Relaxed structures: Pm-3m LaAlO3(110) on C2/c Bi2Se3O10(100)

6 cells of LaAlO3(110) on 2 of Bi2Se3O10(100), with [001] along [010]; the film is strained by +0.3% and −1.8% in the plane and +0.7% along its normal. The learned potential PET-MAD placed the film on the substrate, for up to three pairs of terminations. DFT then relaxed up to 6 Å on each side of the interface, with the rest of the substrate held and the rest of the film rigid, and the same atoms of each slab alone.

The interface (42 Al, 24 Bi, 42 La, 246 O and 36 Se atoms), relaxed in r2SCAN+rVV10:
390
Lattice="7.4169 0 0 0 16.0572 0 0 0 56" pbc="T T F"
O 2.731 4.581 7.119
O 2.731 12.61 7.119
O 4.825 6.294 7.642
O 4.825 14.323 7.642
Se 4.048 4.921 7.976
Se 4.048 12.95 7.976
O 5.055 3.587 8.19
O 5.055 11.616 8.19
O 6.053 1.399 9.407
O 6.053 9.428 9.407
Se 0.421 3.93 9.531
Se 0.421 11.959 9.531
Se 6.616 7.856 9.572
Se 6.616 15.885 9.572
O 3.583 4.991 9.655
O 3.583 13.019 9.655
O 0.79 5.569 9.786
O 0.79 13.597 9.786
Bi 4.644 2.897 10.371
O 1.562 3.025 10.412
Bi 4.644 10.926 10.371
O 1.562 11.053 10.412
Bi 2.533 6.809 10.473
Bi 2.533 14.838 10.473
O 5.446 7.113 10.583
O 5.446 15.141 10.583
O 6.557 3.883 10.746
O 6.557 11.911 10.746
O 0.48 0.028 10.777
O 0.48 8.057 10.777
O 2.877 0.779 12.04
O 2.877 8.808 12.04
O 4.517 4.747 12.219
O 4.517 12.776 12.219
O 5.398 1.629 12.288
O 2.052 5.735 12.263
O 5.398 9.657 12.288
O 2.052 13.764 12.263
Bi 0.954 1.98 12.358
Bi 6.289 6.097 12.424
Bi 0.954 10.009 12.358
Bi 6.289 14.125 12.424
O 2.705 3.248 13.039
O 2.705 11.277 13.039
Se 4.204 0.907 13.228
O 4.59 7.267 13.228
Se 4.204 8.935 13.228
O 4.59 15.296 13.228
Se 3.153 4.854 13.276
Se 3.153 12.882 13.276
O 0.087 3.872 13.697
O 7.329 7.886 13.697
O 0.087 11.901 13.697
O 7.329 15.915 13.697
O 1.726 1.313 14.81
O 5.691 5.327 14.81
O 1.726 9.341 14.81
O 5.691 13.355 14.81
Se 6.581 3.958 15.069
Se 0.836 7.972 15.069
Se 6.581 11.986 15.069
Se 0.836 16 15.069
O 5.691 2.588 15.328
O 1.726 6.603 15.328
O 5.691 10.617 15.328
O 1.726 14.631 15.328
O 7.329 0.029 16.442
O 0.087 4.043 16.442
O 7.329 8.057 16.442
O 0.087 12.072 16.442
O 4.645 0.603 16.914
Se 3.155 2.959 16.858
O 2.772 4.617 16.914
Se 4.262 6.973 16.858
O 4.645 8.632 16.914
Se 3.155 10.987 16.858
O 2.772 12.646 16.914
Se 4.262 15.002 16.858
Bi 6.337 1.843 17.723
Bi 1.079 5.857 17.723
Bi 6.337 9.871 17.723
Bi 1.079 13.885 17.723
O 1.956 2.198 17.818
O 5.461 6.212 17.818
O 1.956 10.227 17.818
O 5.461 14.241 17.818
O 4.435 3.033 18.072
O 2.982 7.047 18.072
O 4.435 11.062 18.072
O 2.982 15.076 18.072
O 6.691 3.907 19.333
O 0.726 7.921 19.333
O 6.691 11.935 19.333
O 0.726 15.95 19.333
O 5.665 0.728 19.587
O 1.752 4.742 19.587
O 5.665 8.756 19.587
O 1.752 12.771 19.587
Bi 2.629 1.083 19.683
Bi 4.788 5.097 19.683
Bi 2.629 9.112 19.683
Bi 4.788 13.126 19.683
O 0.937 2.323 20.491
Se 0.554 3.981 20.547
O 6.48 6.337 20.491
Se 6.863 7.996 20.547
O 0.937 10.351 20.491
Se 0.554 12.01 20.547
O 6.48 14.366 20.491
Se 6.863 16.024 20.547
O 3.621 2.897 20.964
O 3.796 6.911 20.964
O 3.621 10.925 20.964
O 3.796 14.94 20.964
O 1.982 0.337 22.077
O 5.434 4.352 22.077
O 1.982 8.366 22.077
O 5.434 12.38 22.077
Se 4.545 2.982 22.336
Se 2.872 6.997 22.336
Se 4.545 11.011 22.336
Se 2.872 15.025 22.336
O 5.434 1.613 22.595
O 1.982 5.627 22.595
O 5.434 9.642 22.595
O 1.982 13.656 22.595
O 3.621 3.068 23.709
O 3.796 7.082 23.709
O 3.621 11.097 23.709
O 3.796 15.111 23.709
Se 6.964 6.18 23.933
O 6.497 7.79 24.083
Se 0.544 9.989 24.154
Se 6.889 14.01 24.187
O 6.532 15.672 24.198
O 1.013 11.619 24.287
Se 0.843 1.866 24.389
O 0.981 3.619 24.506
O 5.707 5.317 24.699
Bi 4.885 0.8 25.048
Bi 2.725 4.969 24.986
Bi 4.778 8.895 25.037
Bi 2.617 12.922 25.009
O 5.641 13.299 25.089
O 6.577 10.227 25.171
O 6.741 2.003 25.311
O 0.732 6.151 25.259
O 1.578 9.174 25.255
O 0.727 14.02 25.429
O 1.873 1.272 25.533
Bi 6.629 4.105 26.319
O 3.173 6.989 26.534
O 4.666 2.941 26.553
O 4.599 11 26.703
O 5.659 7.755 26.771
Bi 6.531 12.069 26.87
O 2.316 3.995 27.012
O 2.134 11.831 26.963
O 5.495 15.87 26.964
Bi 1.176 8.159 27.164
O 4.933 5.354 27.45
O 2.994 15.068 27.552
Se 4.474 6.945 27.713
O 2.936 9.379 27.691
O 7.173 9.796 27.756
Se 3.626 3.371 27.886
Se 3.312 11.034 27.901
O 5.024 13.45 27.951
Bi 1.415 0.529 28.165
O 7.406 2.648 28.246
Se 4.608 15.079 28.186
O 3.112 1.781 28.315
O 0.096 5.334 28.5
O 7.154 11.734 29.183
Se 0.004 3.936 29.304
Se 7.161 10.087 29.475
O 1.111 9.102 29.783
O 5.718 9.288 29.87
O 5.979 3.678 30.11
O 1.642 0.589 30.262
O 1.334 3.568 30.256
O 1.782 6.37 30.597
O 5.362 6.383 30.593
O 5.364 0.97 30.693
O 1.809 11.792 30.668
O 5.242 11.847 30.771
O 7.252 10.295 31.449
O 3.577 4.487 31.55
La 7.266 7.375 31.484
La 3.552 2.083 31.553
La 3.556 7.383 31.609
La 7.218 12.766 31.629
O 3.527 15.25 31.569
O 7.221 15.296 31.567
Al 1.734 4.883 31.699
Al 5.41 4.883 31.651
O 3.52 9.899 31.654
Al 5.303 10.234 31.669
Al 1.747 10.256 31.688
Al 1.682 15.515 31.73
La 7.195 1.961 31.778
La 3.516 12.755 31.768
Al 5.358 15.573 31.782
O 7.275 4.961 31.889
O 5.541 8.727 32.848
O 5.451 3.276 32.853
O 1.53 8.761 32.867
O 5.419 14.068 32.944
O 1.717 0.743 32.971
O 1.653 3.39 32.961
O 1.63 14.126 32.978
O 5.373 0.601 33.214
O 1.895 6.023 33.154
O 5.223 5.971 33.167
O 5.37 11.3 33.213
O 1.691 11.354 33.177
O 7.253 2.001 34.35
Al 1.694 2.092 34.348
O 3.541 2.096 34.346
La 7.263 4.78 34.346
O 7.252 7.324 34.341
Al 1.691 7.431 34.333
Al 5.396 7.42 34.329
Al 5.388 2.063 34.383
La 3.54 4.727 34.385
O 3.546 7.614 34.366
La 3.535 10.075 34.406
La 7.241 10.062 34.382
Al 1.67 12.758 34.401
O 3.53 12.84 34.398
Al 5.391 12.755 34.388
O 7.239 12.765 34.396
La 3.531 15.436 34.425
La 7.239 15.403 34.424
O 1.705 0.723 35.697
O 1.662 3.401 35.711
O 5.422 3.437 35.669
O 1.635 8.789 35.677
O 5.447 8.807 35.663
O 1.665 14.129 35.706
O 5.403 14.166 35.675
O 5.374 0.783 35.791
O 1.723 6.12 35.755
O 5.356 6.142 35.771
O 1.699 11.475 35.783
O 5.37 11.501 35.801
La 3.538 2.067 37.069
La 7.246 2.067 37.069
Al 1.684 4.743 37.069
O 3.538 4.743 37.069
Al 5.392 4.743 37.069
O 7.246 4.743 37.069
La 3.538 7.419 37.069
La 7.246 7.419 37.069
Al 1.684 10.095 37.069
O 3.538 10.095 37.069
Al 5.392 10.095 37.069
O 7.246 10.095 37.069
La 3.538 12.771 37.069
La 7.246 12.771 37.069
Al 1.684 15.448 37.069
O 3.538 15.448 37.069
Al 5.392 15.448 37.069
O 7.246 15.448 37.069
O 1.684 0.728 38.412
O 5.392 0.728 38.412
O 1.684 3.405 38.412
O 5.392 3.405 38.412
O 1.684 6.081 38.412
O 5.392 6.081 38.412
O 1.684 8.757 38.412
O 5.392 8.757 38.412
O 1.684 11.433 38.412
O 5.392 11.433 38.412
O 1.684 14.11 38.412
O 5.392 14.11 38.412
Al 1.684 2.067 39.756
O 3.538 2.067 39.756
Al 5.392 2.067 39.756
O 7.246 2.067 39.756
La 3.538 4.743 39.756
La 7.246 4.743 39.756
Al 1.684 7.419 39.756
O 3.538 7.419 39.756
Al 5.392 7.419 39.756
O 7.246 7.419 39.756
La 3.538 10.095 39.756
La 7.246 10.095 39.756
Al 1.684 12.771 39.756
O 3.538 12.771 39.756
Al 5.392 12.771 39.756
O 7.246 12.771 39.756
La 3.538 15.448 39.756
La 7.246 15.448 39.756
O 1.684 0.728 41.099
O 5.392 0.728 41.099
O 1.684 3.405 41.099
O 5.392 3.405 41.099
O 1.684 6.081 41.099
O 5.392 6.081 41.099
O 1.684 8.757 41.099
O 5.392 8.757 41.099
O 1.684 11.433 41.099
O 5.392 11.433 41.099
O 1.684 14.11 41.099
O 5.392 14.11 41.099
La 3.538 2.067 42.442
La 7.246 2.067 42.442
Al 1.684 4.743 42.442
O 3.538 4.743 42.442
Al 5.392 4.743 42.442
O 7.246 4.743 42.442
La 3.538 7.419 42.442
La 7.246 7.419 42.442
Al 1.684 10.095 42.442
O 3.538 10.095 42.442
Al 5.392 10.095 42.442
O 7.246 10.095 42.442
La 3.538 12.771 42.442
La 7.246 12.771 42.442
Al 1.684 15.448 42.442
O 3.538 15.448 42.442
Al 5.392 15.448 42.442
O 7.246 15.448 42.442
O 1.685 0.778 43.728
O 5.393 0.778 43.728
O 1.685 6.13 43.728
O 5.393 6.13 43.728
O 1.685 11.483 43.728
O 5.393 11.483 43.728
O 1.685 3.441 43.82
O 5.394 3.441 43.82
O 1.685 8.793 43.82
O 5.394 8.793 43.82
O 1.685 14.146 43.82
O 5.394 14.146 43.82
Al 1.684 2.071 45.132
O 3.538 2.09 45.13
Al 5.393 2.071 45.132
O 7.246 2.09 45.13
La 3.535 4.715 45.103
La 7.244 4.715 45.103
Al 1.684 7.423 45.132
O 3.538 7.442 45.13
Al 5.393 7.423 45.132
O 7.246 7.442 45.13
La 3.535 10.068 45.103
La 7.244 10.068 45.103
Al 1.684 12.776 45.132
O 3.538 12.795 45.13
Al 5.393 12.776 45.132
O 7.246 12.795 45.13
La 3.535 15.42 45.103
La 7.244 15.42 45.103
O 1.686 0.635 46.317
O 5.394 0.635 46.317
O 1.686 5.988 46.317
O 5.394 5.988 46.317
O 1.686 11.34 46.317
O 5.394 11.34 46.317
O 1.685 3.379 46.585
O 5.394 3.379 46.585
O 1.685 8.732 46.585
O 5.394 8.732 46.585
O 1.685 14.084 46.585
O 5.394 14.084 46.585
Al 1.685 4.914 47.774
Al 5.394 4.914 47.774
Al 1.685 10.266 47.774
Al 5.394 10.266 47.774
Al 1.685 15.618 47.774
Al 5.394 15.618 47.774
La 3.537 2.029 47.861
La 7.245 2.029 47.861
La 3.537 7.382 47.861
La 7.245 7.382 47.861
La 3.537 12.734 47.861
La 7.245 12.734 47.861
O 3.539 4.584 47.983
O 7.248 4.584 47.983
O 3.539 9.937 47.983
O 7.248 9.937 47.983
O 3.539 15.289 47.983
O 7.248 15.289 47.983
O 1.682 1.072 48.839
O 5.39 1.072 48.839
O 1.682 6.424 48.839
O 5.39 6.424 48.839
O 1.682 11.777 48.839
O 5.39 11.777 48.839

The strained slab of Pm-3m LaAlO3(110) alone (42 Al, 42 La and 126 O atoms), relaxed in r2SCAN+rVV10:
210
Lattice="7.4169 0 0 0 16.0572 0 0 0 32" pbc="T T F"
O 1.675 1.055 6.91
O 5.383 1.055 6.91
O 1.674 6.407 6.91
O 5.383 6.407 6.91
O 1.674 11.76 6.91
O 5.383 11.76 6.91
O 3.529 4.583 7.781
O 7.237 4.584 7.782
O 3.529 9.936 7.78
O 7.237 9.937 7.782
O 3.529 15.288 7.78
O 7.237 15.289 7.783
La 3.529 2.036 7.864
La 7.237 2.036 7.863
La 3.529 7.388 7.863
La 7.237 7.388 7.864
La 3.529 12.741 7.863
La 7.237 12.741 7.864
Al 1.675 4.913 7.975
Al 5.383 4.913 7.975
Al 1.675 10.265 7.975
Al 5.383 10.265 7.975
Al 1.675 15.618 7.975
Al 5.382 15.618 7.975
O 1.674 3.371 9.148
O 5.383 3.371 9.148
O 1.675 8.723 9.148
O 5.383 8.724 9.148
O 1.675 14.076 9.148
O 5.383 14.076 9.148
O 1.676 0.625 9.433
O 5.381 0.626 9.432
O 1.675 5.978 9.433
O 5.382 5.978 9.432
O 1.676 11.33 9.433
O 5.381 11.331 9.432
Al 1.674 2.064 10.614
O 3.528 2.088 10.612
Al 5.383 2.065 10.614
O 7.237 2.085 10.61
La 3.528 4.713 10.639
La 7.237 4.713 10.638
Al 1.674 7.417 10.614
O 3.528 7.439 10.612
Al 5.383 7.417 10.614
O 7.237 7.439 10.611
La 3.528 10.065 10.639
La 7.237 10.066 10.639
Al 1.675 12.769 10.614
O 3.529 12.792 10.612
Al 5.383 12.769 10.614
O 7.237 12.79 10.61
La 3.528 15.418 10.639
La 7.237 15.418 10.638
O 1.673 3.44 11.923
O 5.383 3.44 11.923
O 1.674 8.793 11.923
O 5.383 8.792 11.923
O 1.673 14.145 11.923
O 5.383 14.145 11.923
O 1.674 0.776 12.023
O 5.382 0.775 12.023
O 1.674 6.128 12.023
O 5.382 6.128 12.023
O 1.674 11.481 12.023
O 5.383 11.48 12.023
La 3.528 2.061 13.314
La 7.237 2.061 13.314
Al 1.674 4.737 13.314
O 3.528 4.737 13.314
Al 5.383 4.737 13.314
O 7.237 4.737 13.314
La 3.528 7.414 13.314
La 7.237 7.414 13.314
Al 1.674 10.09 13.314
O 3.528 10.09 13.314
Al 5.383 10.09 13.314
O 7.237 10.09 13.314
La 3.528 12.766 13.314
La 7.237 12.766 13.314
Al 1.674 15.442 13.314
O 3.528 15.442 13.314
Al 5.383 15.442 13.314
O 7.237 15.442 13.314
O 1.674 0.723 14.657
O 5.383 0.723 14.657
O 1.674 3.399 14.657
O 5.383 3.399 14.657
O 1.674 6.076 14.657
O 5.383 6.076 14.657
O 1.674 8.752 14.657
O 5.383 8.752 14.657
O 1.674 11.428 14.657
O 5.383 11.428 14.657
O 1.674 14.104 14.657
O 5.383 14.104 14.657
Al 1.674 2.061 16
O 3.528 2.061 16
Al 5.383 2.061 16
O 7.237 2.061 16
La 3.528 4.737 16
La 7.237 4.737 16
Al 1.674 7.414 16
O 3.528 7.414 16
Al 5.383 7.414 16
O 7.237 7.414 16
La 3.528 10.09 16
La 7.237 10.09 16
Al 1.674 12.766 16
O 3.528 12.766 16
Al 5.383 12.766 16
O 7.237 12.766 16
La 3.528 15.442 16
La 7.237 15.442 16
O 1.674 0.723 17.344
O 5.383 0.723 17.344
O 1.674 3.399 17.344
O 5.383 3.399 17.344
O 1.674 6.076 17.344
O 5.383 6.076 17.344
O 1.674 8.752 17.344
O 5.383 8.752 17.344
O 1.674 11.428 17.344
O 5.383 11.428 17.344
O 1.674 14.104 17.344
O 5.383 14.104 17.344
La 3.528 2.061 18.687
La 7.237 2.061 18.687
Al 1.674 4.737 18.687
O 3.528 4.737 18.687
Al 5.383 4.737 18.687
O 7.237 4.737 18.687
La 3.528 7.414 18.687
La 7.237 7.414 18.687
Al 1.674 10.09 18.687
O 3.528 10.09 18.687
Al 5.383 10.09 18.687
O 7.237 10.09 18.687
La 3.528 12.766 18.687
La 7.237 12.766 18.687
Al 1.674 15.442 18.687
O 3.528 15.442 18.687
Al 5.383 15.442 18.687
O 7.237 15.442 18.687
O 1.676 0.773 19.973
O 5.384 0.773 19.973
O 1.676 6.125 19.973
O 5.384 6.125 19.973
O 1.676 11.477 19.973
O 5.384 11.477 19.973
O 1.676 3.436 20.065
O 5.384 3.436 20.065
O 1.676 8.788 20.065
O 5.384 8.788 20.065
O 1.676 14.141 20.065
O 5.384 14.141 20.065
La 3.526 4.71 21.348
La 7.234 4.71 21.348
La 3.526 10.062 21.348
La 7.234 10.062 21.348
La 3.526 15.415 21.348
La 7.234 15.415 21.348
Al 1.675 2.066 21.376
O 3.529 2.085 21.375
Al 5.383 2.066 21.376
O 7.237 2.085 21.375
Al 1.675 7.418 21.376
O 3.529 7.437 21.375
Al 5.383 7.418 21.376
O 7.237 7.437 21.375
Al 1.675 12.77 21.376
O 3.529 12.79 21.375
Al 5.383 12.77 21.376
O 7.237 12.79 21.375
O 1.676 0.63 22.562
O 5.385 0.63 22.562
O 1.676 5.983 22.562
O 5.385 5.983 22.562
O 1.676 11.335 22.562
O 5.385 11.335 22.562
O 1.676 3.374 22.83
O 5.384 3.374 22.83
O 1.676 8.727 22.83
O 5.384 8.727 22.83
O 1.676 14.079 22.83
O 5.384 14.079 22.83
Al 1.676 4.908 24.019
Al 5.384 4.908 24.019
Al 1.676 10.261 24.019
Al 5.384 10.261 24.019
Al 1.676 15.613 24.019
Al 5.384 15.613 24.019
La 3.528 2.024 24.106
La 7.236 2.024 24.106
La 3.528 7.376 24.106
La 7.236 7.376 24.106
La 3.528 12.729 24.106
La 7.236 12.729 24.106
O 3.53 4.579 24.228
O 7.238 4.579 24.228
O 3.53 9.931 24.228
O 7.238 9.931 24.228
O 3.53 15.284 24.228
O 7.238 15.284 24.228
O 1.673 1.067 25.084
O 5.381 1.067 25.084
O 1.673 6.419 25.084
O 5.381 6.419 25.084
O 1.673 11.771 25.084
O 5.381 11.771 25.084
